Relaxed surfaces of Li3SbSe4 (Pna21)

Miller indices refer to the conventional cell with roughly a = 14.0 Å, b = 6.6 Å, c = 8.5 Å. A slab's termination, or an adsorbate's site, needn't be the most stable one. Unless it was free, the lattice is the bulk crystal's, which may come from another functional.

A (100) slab (12 Li, 4 Sb and 16 Se atoms), relaxed in r2SCAN+rVV10:
32
Lattice="6.6324 0 0 0 8.4815 0 0 0 26.3251" pbc="T T F"
Li 0.7 3.827 7.375
Se 4.839 4.12 7.504
Se 5.029 8.329 7.507
Li 0.92 8.439 7.47
Se 1.577 6.089 8.153
Se 1.952 1.978 8.536
Sb 5.728 6.186 8.502
Li 3.178 4.275 9.601
Li 3.668 0.118 9.75
Sb 0.847 1.947 10.801
Se 4.694 6.232 10.795
Se 5.03 1.941 11.208
Se 1.733 8.313 11.723
Se 1.64 4.084 11.773
Li 5.707 4.334 12.148
Li 5.817 8.04 12.18
Li 2.501 3.799 14.145
Li 2.391 0.094 14.177
Se 5.049 4.073 14.602
Se 4.956 8.325 14.552
Se 1.714 6.182 15.117
Se 1.378 1.991 15.53
Sb 4.163 6.188 15.524
Li 0.352 4.358 16.576
Li 6.494 0.034 16.724
Sb 2.412 1.945 17.823
Se 5.269 6.219 17.789
Se 4.894 1.848 18.172
Se 1.713 4.088 18.818
Se 1.523 8.36 18.822
Li 4.236 4.198 18.855
Li 4.016 8.068 18.95

A (010) slab (24 Li, 8 Sb and 32 Se atoms), relaxed in r2SCAN+rVV10:
64
Lattice="8.4815 0 0 0 13.9918 0 0 0 30.4421" pbc="T T F"
Li 4.334 6.94 7.791
Li 8.034 6.426 8.058
Se 2.019 5.854 8.176
Se 8.156 8.923 8.413
Se 3.943 9.302 8.434
Se 5.925 5.188 8.666
Sb 1.889 8.174 9.199
Li 3.518 4.623 9.728
Li 8.018 9.36 10.94
Li 4.279 9.425 11.026
Li 0.244 0.044 11.114
Sb 6.261 5.668 11.118
Se 6.4 1.099 11.561
Se 1.914 8.427 11.673
Se 8.433 4.766 11.791
Se 8.258 11.71 11.841
Se 3.978 11.842 11.809
Se 1.989 1.556 12.084
Se 4.196 4.726 12.128
Se 6.194 7.984 12.062
Sb 6.112 12.795 12.551
Li 4.464 2.267 12.689
Li 8.051 2.522 12.903
Li 0.149 6.986 13.206
Li 4.447 6.81 13.842
Li 3.848 11.424 14.333
Li 0.068 11.518 14.405
Sb 1.992 1.099 14.529
Se 1.999 5.796 14.934
Se 8.373 9.039 15.013
Se 6.19 12.462 15.026
Se 4.158 9.047 15.18
Se 4.158 2.051 15.262
Se 8.373 2.043 15.429
Se 6.19 5.466 15.416
Se 1.999 12.792 15.508
Sb 1.992 8.095 15.913
Li 0.068 4.522 16.037
Li 3.848 4.428 16.109
Li 4.447 13.806 16.6
Li 0.149 13.982 17.236
Li 8.051 9.518 17.539
Li 4.464 9.263 17.753
Sb 6.112 5.799 17.891
Se 4.196 11.721 18.314
Se 6.194 0.988 18.381
Se 1.989 8.552 18.358
Se 8.258 4.714 18.601
Se 3.978 4.846 18.633
Se 8.433 11.762 18.651
Se 1.914 1.431 18.769
Se 6.4 8.095 18.881
Li 0.244 7.039 19.328
Sb 6.261 12.664 19.324
Li 4.279 2.429 19.416
Li 8.018 2.364 19.502
Li 3.518 11.619 20.714
Sb 1.889 1.178 21.244
Se 5.925 12.184 21.776
Se 8.156 1.927 22.029
Se 3.943 2.306 22.008
Se 2.019 12.85 22.266
Li 8.034 13.422 22.384
Li 4.334 13.936 22.651

A (210) slab (36 Li, 12 Sb and 48 Se atoms), relaxed in r2SCAN+rVV10:
96
Lattice="8.4815 0 0 0 19.2801 0 0 0 29.0095" pbc="T T F"
Se 2.166 16.76 7.062
Se 5.955 2.776 7.413
Se 2.031 3.47 7.538
Li 3.584 1.511 7.666
Li 8.069 4.082 7.827
Se 1.743 12.575 7.812
Li 4.302 4.621 7.901
Li 0.148 17.436 8.423
Li 4.281 16.841 8.461
Sb 1.834 14.861 8.65
Se 4.11 9.707 9.22
Se 8.301 9.529 9.329
Se 0.086 0.457 9.364
Se 4.298 19.191 9.447
Sb 6.311 1.379 9.488
Li 3.643 12.2 9.64
Li 0.173 12.026 9.8
Se 8.169 15.384 9.807
Sb 1.956 4.244 9.951
Se 8.234 5.389 10.006
Se 3.937 14.909 10.027
Se 4.073 5.528 10.2
Sb 6.185 9.86 10.533
Li 3.762 7.926 10.955
Li 8.473 7.735 11.105
Se 6.273 12.276 11.239
Se 6.208 2.242 11.833
Se 1.971 2.73 11.908
Se 1.97 12.338 11.881
Li 0.059 0.646 12.015
Li 0.11 16.343 12.083
Li 4.373 0.247 12.234
Li 4.299 3.899 12.21
Li 8.086 3.944 12.17
Se 6.111 7.967 12.187
Li 3.842 16.227 12.17
Se 6.202 17.523 12.315
Se 2.031 18.029 12.322
Se 1.963 7.98 12.733
Li 4.407 12.582 12.961
Li 8.027 12.554 13.046
Sb 1.941 10.382 13.427
Li 4.318 7.96 14.234
Se 8.375 14.831 14.2
Se 4.05 5.217 14.338
Se 4.144 14.779 14.309
Sb 6.243 16.097 14.344
Se 8.336 5.153 14.366
Se 4.095 10.592 14.643
Se 8.385 0.966 14.7
Se 8.29 10.528 14.672
Sb 2.003 18.928 14.665
Se 4.134 0.914 14.809
Li 0.077 7.784 14.775
Sb 6.182 5.362 15.583
Li 0.166 3.163 16.049
Li 3.787 3.191 15.963
Se 6.203 7.765 16.277
Se 6.272 16.996 16.688
Se 1.962 17.502 16.694
Se 1.87 7.778 16.822
Li 0.058 11.846 16.799
Li 3.845 11.801 16.84
Li 0.132 15.498 16.775
Li 8.083 18.798 16.84
Li 4.351 18.682 16.927
Li 4.299 15.099 16.994
Se 6.211 3.407 17.129
Se 6.212 13.015 17.102
Se 1.967 13.502 17.177
Se 2.032 3.468 17.77
Li 4.232 8.01 17.905
Li 8.003 7.819 18.055
Sb 1.945 5.885 18.476
Se 8.314 10.217 18.809
Se 8.177 0.836 18.982
Se 3.993 10.356 19.003
Sb 6.196 11.501 19.059
Se 3.928 0.361 19.203
Li 4.413 3.719 19.209
Li 7.883 3.545 19.369
Sb 2.07 14.366 19.522
Se 4.326 15.288 19.646
Se 0.057 15.834 19.563
Se 4.06 6.215 19.681
Se 8.35 6.037 19.789
Sb 6.075 0.883 20.359
Li 0.04 18.184 20.548
Li 4.389 17.589 20.587
Li 0.062 11.124 21.108
Se 5.984 3.17 21.198
Li 3.828 11.663 21.182
Li 7.825 14.233 21.344
Se 6.272 12.275 21.471
Se 1.714 12.969 21.597
Se 6.406 18.265 21.948

A (110) slab (24 Li, 8 Sb and 32 Se atoms), relaxed in r2SCAN+rVV10:
64
Lattice="8.4815 0 0 0 15.4841 0 0 0 25.9545" pbc="T T F"
Se 8.107 11.269 7.327
Se 3.87 11.618 7.423
Se 2.126 4.729 7.634
Li 4.468 5.958 7.65
Li 0.258 13.592 7.837
Se 6.073 4.02 7.886
Li 0.055 3.46 8.183
Sb 6.028 12.035 8.446
Li 3.736 2.983 8.451
Se 6.408 14.55 8.59
Se 8.181 7.519 9.295
Se 1.939 14.791 9.307
Se 3.99 7.662 9.378
Sb 1.851 6.385 9.549
Li 3.735 10.214 9.495
Li 8.425 10.11 9.6
Li 4.466 15.075 10.093
Sb 6.196 3.411 10.321
Li 8.002 15.207 10.412
Se 8.393 2.268 10.451
Se 6.089 10.705 10.59
Se 4.155 2.092 10.765
Se 1.906 10.839 11.201
Sb 1.954 13.326 11.323
Li 4.293 6.724 11.762
Li 8.082 6.855 11.769
Se 1.939 5.558 11.901
Se 6.222 5.071 12.178
Se 4.133 13.849 12.375
Se 8.34 13.815 12.548
Li 4.394 11.227 12.589
Li 0.188 3.703 12.688
Li 4.429 3.258 13.266
Se 4.099 8.63 13.406
Li 0.153 11.219 13.365
Se 8.373 8.597 13.579
Se 1.982 1.89 13.776
Se 6.18 1.404 14.053
Li 3.841 0.106 14.186
Li 0.052 0.238 14.193
Sb 6.194 9.12 14.632
Se 6.147 11.606 14.754
Se 8.396 4.869 15.19
Se 1.848 11.741 15.364
Se 4.152 4.694 15.504
Li 3.761 7.238 15.542
Sb 1.955 3.551 15.634
Li 0.225 7.371 15.861
Sb 6.092 0.577 16.405
Li 4.184 12.336 16.355
Li 7.976 12.232 16.459
Se 6.18 7.654 16.648
Se 8.231 14.784 16.577
Se 3.94 14.927 16.66
Se 2.167 7.896 17.365
Li 7.976 3.979 17.503
Sb 1.787 10.41 17.508
Li 4.296 3.501 17.771
Se 1.833 2.942 18.068
Li 4.498 8.854 18.118
Li 0.227 1.004 18.305
Se 6.367 2.233 18.32
Se 8.111 10.827 18.532
Se 3.866 11.176 18.627

A (201) slab (24 Li, 8 Sb and 32 Se atoms), relaxed in r2SCAN+rVV10 with the first 22 atoms held:
64
Lattice="6.6324 0 0 0 21.9889 0 0 0 24.4183" pbc="T T F"
Li 0.961 8.171 10.561
Li 2.355 19.165 10.561
Se 5.033 7.758 10.725
Se 4.916 18.753 10.725
Se 1.599 1.816 11.265
Se 1.717 12.81 11.265
Li 5.671 1.733 11.701
Li 4.278 12.728 11.701
Se 4.694 4.073 11.881
Se 5.255 15.068 11.881
Li 3.526 6.534 12.537
Li 6.423 17.528 12.537
Se 1.939 8.793 12.824
Se 1.377 19.787 12.824
Li 2.457 0.101 12.926
Li 0.859 11.096 12.926
Se 4.946 10.992 13.438
Se 5.002 21.986 13.438
Se 1.686 5.094 13.924
Se 1.63 16.088 13.924
Li 5.773 4.611 14.123
Li 4.175 15.606 14.123
Se 1.756 2.224 7.216
Se 1.56 13.219 7.216
Li 3.504 0.427 7.442
Li 6.445 11.422 7.442
Li 0.658 4.432 7.663
Li 2.659 15.427 7.663
Se 4.79 4.578 8.003
Se 5.159 15.573 8.003
Se 1.444 9.602 8.46
Se 1.872 20.596 8.46
Li 3.895 8.965 8.918
Li 6.053 19.959 8.918
Sb 0.905 0.835 9.1
Sb 2.412 11.829 9.1
Se 5.108 0.352 9.361
Se 4.84 11.346 9.361
Se 1.567 5.716 9.665
Se 1.749 16.71 9.665
Li 3.042 3.523 9.839
Li 0.274 14.517 9.839
Sb 5.744 5.47 10.099
Sb 4.205 16.464 10.099
Sb 0.832 7.34 14.546
Sb 2.484 18.334 14.546
Se 5.006 7.073 14.785
Se 4.942 18.067 14.785
Se 1.754 1.25 15.177
Se 1.563 12.245 15.177
Li 3.039 10.013 15.397
Li 0.277 21.008 15.397
Sb 4.229 1.059 15.572
Sb 5.72 12.054 15.572
Li 2.334 3.653 15.873
Li 0.982 14.647 15.873
Se 4.857 3.399 16.083
Se 5.092 14.394 16.083
Se 1.647 8.181 16.695
Se 1.669 19.176 16.695
Li 5.752 8.464 16.876
Li 4.196 19.458 16.876
Se 4.733 10.661 17.342
Se 5.215 21.655 17.342

A (011) slab (24 Li, 8 Sb and 32 Se atoms), relaxed in r2SCAN+rVV10 with the first 18 atoms held:
64
Lattice="10.7668 0 0 0 13.9918 0 0 0 24.7293" pbc="T T F"
Se 8.914 2.099 11.049
Se 3.53 4.897 11.049
Se 8.842 9.095 11.141
Se 3.458 11.893 11.141
Li 2.793 2.525 11.561
Li 8.176 4.471 11.561
Se 5.114 1.508 12.399
Se 10.498 5.488 12.399
Li 2.766 7.074 12.365
Se 5.15 8.503 12.353
Se 10.534 12.484 12.353
Li 8.149 13.914 12.365
Li 7.433 9.484 13.291
Li 2.049 11.504 13.291
Se 1.418 2.064 13.717
Se 6.802 4.932 13.717
Se 1.453 9.06 13.673
Se 6.836 11.928 13.673
Se 3.763 5.407 7.15
Se 9.204 1.28 7.2
Li 5.683 6.875 7.592
Se 5.491 9.215 8.49
Se 0.085 11.82 8.482
Se 5.401 1.985 8.597
Se 0.01 4.884 8.611
Li 10.634 2.35 9.032
Sb 7.683 1.171 9.058
Sb 2.256 5.736 9.066
Li 10.663 9.454 9.107
Li 5.2 11.633 9.103
Li 5.179 4.378 9.167
Se 7.32 5.909 9.471
Se 2.054 1.115 9.592
Se 1.676 8.022 9.991
Se 7.022 12.924 10.094
Li 4.525 0.265 10.288
Li 10.005 6.734 10.285
Sb 6.66 8.129 10.408
Li 3.641 9.442 10.438
Li 9.064 11.587 10.368
Sb 1.256 12.894 10.355
Li 6.67 2.414 14.262
Li 1.241 4.631 14.343
Sb 3.649 1.133 14.363
Sb 9.052 5.897 14.415
Li 5.766 7.27 14.529
Li 0.286 13.731 14.517
Se 3.313 5.922 14.731
Se 8.656 1.037 14.83
Se 8.255 8.106 15.211
Se 3.002 12.899 15.308
Li 5.145 11.396 15.529
Li 10.439 2.47 15.74
Sb 2.635 8.186 15.714
Li 10.453 9.336 15.677
Sb 8.067 12.718 15.7
Li 5.125 4.625 15.752
Se 4.907 9.025 16.182
Se 10.311 11.856 16.158
Se 4.847 2.189 16.279
Se 10.256 4.854 16.284
Li 4.637 13.848 17.176
Se 1.097 8.32 17.554
Se 6.55 12.361 17.599

A (301) slab (36 Li, 12 Sb and 48 Se atoms), relaxed in r2SCAN+rVV10 with the first 52 atoms held:
96
Lattice="6.6324 0 0 0 29.0378 0 0 0 29.1203" pbc="T T F"
Se 5.255 1.53 11.505
Sb 0.822 16.033 11.463
Li 0.961 23.545 11.49
Se 1.377 6.342 11.555
Li 5.773 13.278 11.564
Li 3.107 18.663 11.556
Sb 5.81 20.817 11.564
Li 6.423 4.069 11.692
Se 5.002 8.617 11.749
Se 5.033 23.171 11.728
Se 5.003 15.823 11.803
Li 4.278 28.235 11.763
Se 1.687 10.189 13.248
Se 1.63 2.912 13.322
Li 0.859 26.859 13.27
Se 1.599 17.432 13.363
Sb 2.494 5.23 13.506
Li 2.355 12.743 13.534
Se 4.694 19.765 13.549
Li 4.175 2.475 13.608
Li 0.209 7.86 13.599
Sb 4.138 10.014 13.608
Se 1.939 24.577 13.598
Li 3.526 22.304 13.736
Se 4.945 5.02 13.847
Se 4.916 12.368 13.771
Li 5.671 17.432 13.807
Se 4.946 26.852 13.792
Li 2.457 16.056 15.314
Se 1.629 28.424 15.291
Se 1.717 6.629 15.406
Se 1.686 21.147 15.366
Sb 0.822 23.465 15.55
Li 0.961 1.94 15.577
Se 5.255 8.962 15.592
Se 1.377 13.774 15.642
Li 3.107 26.095 15.642
Li 5.773 20.71 15.651
Sb 5.81 28.249 15.651
Se 5.033 1.565 15.815
Li 6.423 11.501 15.779
Se 5.002 16.049 15.836
Li 4.278 6.629 15.85
Se 5.003 23.255 15.89
Se 1.687 17.621 17.335
Li 0.859 5.253 17.357
Se 1.63 10.344 17.409
Se 1.599 24.864 17.449
Sb 2.494 12.662 17.593
Se 4.694 27.197 17.636
Li 4.175 9.907 17.695
Sb 4.138 17.446 17.694
Se 1.675 27.754 7.131
Li 2.695 1.017 7.295
Se 5.198 1.132 7.652
Li 6.48 26.127 7.778
Se 1.81 2.711 9.001
Se 1.475 24.487 9.129
Sb 2.47 26.786 9.274
Sb 4.28 2.568 9.44
Se 1.739 17.085 9.383
Li 0.716 19.369 9.357
Li 0.29 0.645 9.637
Se 5.024 4.907 9.554
Se 4.857 19.602 9.633
Li 2.504 5.1 9.699
Li 3.93 23.931 9.672
Se 4.882 26.362 9.703
Li 3.389 15.303 9.917
Se 1.633 20.966 11.133
Se 1.693 13.702 11.189
Se 1.724 28.173 11.183
Li 2.529 8.552 11.484
Se 1.964 2.987 17.621
Li 2.309 20.075 17.571
Li 5.73 24.927 17.685
Se 4.813 19.844 17.76
Li 3.545 0.847 17.907
Se 4.899 5.335 17.892
Se 4.952 12.48 17.884
Li 0.215 15.397 17.938
Se 1.559 6.846 19.34
Se 1.769 28.563 19.426
Se 1.658 13.892 19.545
Sb 0.947 1.853 19.621
Li 0.992 9.325 19.615
Li 5.913 28.332 19.586
Li 4.175 14.178 19.709
Se 5.145 16.451 19.706
Sb 5.722 6.749 19.786
Se 5.101 9.148 19.872
Se 5.102 1.658 19.956
Li 3.062 4.742 19.985
Se 1.741 3.13 21.555
Li 5.86 3.477 21.672
Se 4.773 5.689 21.791
